Relaxed structures: P63/mmc Hf2S(0001) on P4/nmm CaHI(001)

5 cells of Hf2S(0001) on 3 of CaHI(001), with [1-100] along [110]; the film is strained by +1.1% and −2.7% in the plane and +0.3% along its normal. The learned potential PET-MAD placed the film on the substrate, for up to three pairs of terminations. DFT then relaxed up to 6 Å on each side of the interface, with the rest of the substrate held and the rest of the film rigid, and the same atoms of each slab alone.

The interface (18 Ca, 18 H, 20 Hf, 18 I and 10 S atoms), relaxed in r2SCAN+rVV10:
84
Lattice="4.0116 4.0116 0 -8.0232 4.0116 0 0 0 50.4" pbc="T T F"
I -6.014 4.011 7.42
I -2.003 4.011 7.42
I 2.009 4.011 7.42
Ca 0.002 2.004 9.012
Ca -4.01 6.016 9.012
Ca 0.002 6.016 9.012
H -2.008 2.005 10.225
H 2.004 2.005 10.225
H -8.021 4.011 10.225
H -4.01 4.011 10.225
H 0.002 4.011 10.225
H -2.008 6.017 10.225
Ca -6.017 4.012 11.437
Ca -2.006 4.012 11.437
Ca 2.006 4.012 11.437
I -4.012 2.006 13.009
I 0 2.006 13.009
I -4.012 6.017 13.009
I -6.017 4.012 16.194
I -2.006 4.012 16.194
I 2.006 4.012 16.194
Ca -4.012 2.006 17.766
Ca 0 2.006 17.766
Ca -4.012 6.017 17.766
H 0 0 18.98
H -2.006 2.006 18.98
H 2.006 2.006 18.98
H -4.012 4.012 18.98
H 0 4.012 18.98
H -2.006 6.017 18.98
Ca -6.017 4.012 20.195
Ca -2.006 4.012 20.195
Ca 2.006 4.012 20.195
I -4.012 2.006 21.767
I 0 2.006 21.767
I -4.012 6.017 21.767
I -6.017 4.012 24.952
I -2.006 4.012 24.952
I 2.006 4.012 24.952
Ca -4.005 2.008 26.531
Ca 0.003 2.011 26.527
Ca -4.007 6.019 26.52
H -1.985 2.017 27.758
H -4.002 4.026 27.778
H 0.012 4.028 27.76
H -6.003 6.024 27.777
H -2.018 6.015 27.764
H -4.012 8.008 27.762
Ca -6.011 4.015 28.964
Ca -1.988 4.013 29.001
Ca 2.009 4.028 28.992
I -4.022 2.04 30.413
I 0.042 1.988 30.419
I -3.989 6.045 30.555
Hf 1.907 2.284 32.981
Hf -3.739 3.921 32.956
Hf -1.405 1.579 33.057
Hf -0.476 4.652 33.069
Hf -2.857 7.164 33.125
Hf -3.175 2.106 35.383
Hf 0.074 2.873 35.381
Hf 3.253 3.713 35.354
Hf -5.53 4.516 35.382
Hf -2.341 5.277 35.372
S 0.614 1.03 37.142
S -5.009 2.641 37.147
S -1.794 3.438 37.143
S 1.414 4.244 37.14
S -4.194 5.861 37.144
Hf -3.15 2.089 38.91
Hf 0.059 2.892 38.91
Hf 3.268 3.694 38.91
Hf -5.557 4.496 38.91
Hf -2.348 5.298 38.91
Hf -1.306 1.528 41.324
Hf 1.903 2.33 41.324
Hf -3.713 3.934 41.324
Hf -0.504 4.737 41.324
Hf -2.911 7.144 41.324
S 0.54 0.97 42.874
S -5.077 2.574 42.874
S -1.867 3.377 42.874
S 1.342 4.179 42.874
S -4.274 5.784 42.874

The strained slab of P63/mmc Hf2S(0001) alone (20 Hf and 10 S atoms), relaxed in r2SCAN+rVV10:
30
Lattice="4.0116 4.0116 0 -8.0232 4.0116 0 0 0 23.04" pbc="T T F"
Hf -1.279 1.539 6.599
Hf 1.93 2.342 6.599
Hf -3.686 3.946 6.599
Hf -0.477 4.749 6.599
Hf -2.884 7.155 6.599
Hf -3.122 2.103 8.925
Hf 0.088 2.905 8.925
Hf 3.297 3.708 8.925
Hf -5.529 4.51 8.925
Hf -2.32 5.312 8.925
S 0.638 1.05 10.704
S -4.978 2.655 10.704
S -1.769 3.457 10.704
S 1.44 4.259 10.704
S -4.176 5.864 10.704
Hf -3.125 2.104 12.476
Hf 0.084 2.906 12.476
Hf 3.293 3.708 12.476
Hf -5.532 4.511 12.476
Hf -2.323 5.313 12.476
Hf -1.282 1.542 14.89
Hf 1.928 2.344 14.89
Hf -3.689 3.949 14.89
Hf -0.479 4.751 14.89
Hf -2.886 7.158 14.89
S 0.564 0.984 16.44
S -5.052 2.589 16.44
S -1.842 3.391 16.44
S 1.367 4.193 16.44
S -4.249 5.798 16.44

The interface (18 Ca, 18 H, 20 Hf, 18 I and 10 S atoms), relaxed in r2SCAN+rVV10:
84
Lattice="4.0116 4.0116 0 -8.0232 4.0116 0 0 0 50.4" pbc="T T F"
I -6.014 4.011 7.033
I -2.003 4.011 7.033
I 2.009 4.011 7.033
Ca 0.002 2.004 8.626
Ca -4.01 6.016 8.626
Ca 0.002 6.016 8.626
H -2.008 2.005 9.839
H 2.004 2.005 9.839
H -8.021 4.011 9.839
H -4.01 4.011 9.839
H 0.002 4.011 9.839
H -2.008 6.017 9.839
Ca -6.017 4.012 11.05
Ca -2.006 4.012 11.05
Ca 2.006 4.012 11.05
I -4.012 2.006 12.622
I 0 2.006 12.622
I -4.012 6.017 12.622
I -6.017 4.012 15.807
I -2.006 4.012 15.807
I 2.006 4.012 15.807
Ca -4.012 2.006 17.379
Ca 0 2.006 17.379
Ca -4.012 6.017 17.379
H 0 0 18.594
H -2.006 2.006 18.594
H 2.006 2.006 18.594
H -4.012 4.012 18.594
H 0 4.012 18.594
H -2.006 6.017 18.594
Ca -6.017 4.012 19.808
Ca -2.006 4.012 19.808
Ca 2.006 4.012 19.808
I -4.012 2.006 21.38
I 0 2.006 21.38
I -4.012 6.017 21.38
I -6.017 4.012 24.565
I -2.006 4.012 24.565
I 2.006 4.012 24.565
Ca -4.01 2.007 26.133
Ca 0.001 2.006 26.134
Ca -4.01 6.018 26.134
H -2.005 2.006 27.338
H -8.022 4.011 27.339
H -4.01 4.013 27.339
H 0.002 4.013 27.341
H -6.016 6.017 27.34
H -2.002 6.018 27.34
Ca -6.015 4.011 28.546
Ca -2.003 4.013 28.545
Ca 2.007 4.011 28.546
I -4 2.017 30.118
I -0.005 2 30.112
I -4.007 6.017 30.114
S -1.995 1.973 33.507
S 1.221 2.781 33.511
S -4.406 4.377 33.508
S -1.2 5.179 33.511
S -3.6 7.597 33.508
Hf -0.152 1.409 35.049
Hf -5.772 3.008 35.05
Hf 0.647 4.617 35.048
Hf -4.964 6.218 35.049
Hf -2.564 3.81 35.052
Hf -3.94 2.426 37.53
Hf -0.729 3.229 37.531
Hf 2.48 4.032 37.531
Hf -6.346 4.834 37.531
Hf -3.137 5.636 37.531
S -2.086 1.876 39.293
S 1.123 2.678 39.293
S -4.493 4.282 39.293
S -1.284 5.085 39.293
S -3.691 7.492 39.293
Hf -3.94 2.429 41.063
Hf -0.73 3.231 41.063
Hf 2.479 4.033 41.063
Hf -6.346 4.836 41.063
Hf -3.137 5.638 41.063
Hf -0.17 1.379 43.379
Hf -5.786 2.984 43.379
Hf -2.577 3.786 43.379
Hf 0.632 4.589 43.379
Hf -4.984 6.193 43.379

The strained slab of P63/mmc Hf2S(0001) alone (20 Hf and 10 S atoms), relaxed in r2SCAN+rVV10:
30
Lattice="4.0116 4.0116 0 -8.0232 4.0116 0 0 0 23.04" pbc="T T F"
S -1.978 1.995 6.569
S 1.231 2.797 6.569
S -4.386 4.402 6.569
S -1.176 5.204 6.569
S -3.583 7.611 6.569
Hf -0.14 1.423 8.11
Hf -5.757 3.027 8.11
Hf -2.547 3.829 8.11
Hf 0.662 4.632 8.11
Hf -4.954 6.237 8.11
Hf -3.929 2.442 10.595
Hf -0.719 3.244 10.595
Hf 2.49 4.047 10.595
Hf -6.336 4.849 10.595
Hf -3.127 5.651 10.595
S -2.075 1.891 12.357
S 1.134 2.693 12.357
S -4.482 4.298 12.357
S -1.273 5.1 12.357
S -3.68 7.507 12.357
Hf -3.929 2.444 14.127
Hf -0.719 3.246 14.127
Hf 2.49 4.049 14.127
Hf -6.336 4.851 14.127
Hf -3.126 5.653 14.127
Hf -0.159 1.395 16.442
Hf -5.775 2.999 16.442
Hf -2.566 3.802 16.442
Hf 0.643 4.604 16.442
Hf -4.973 6.209 16.442
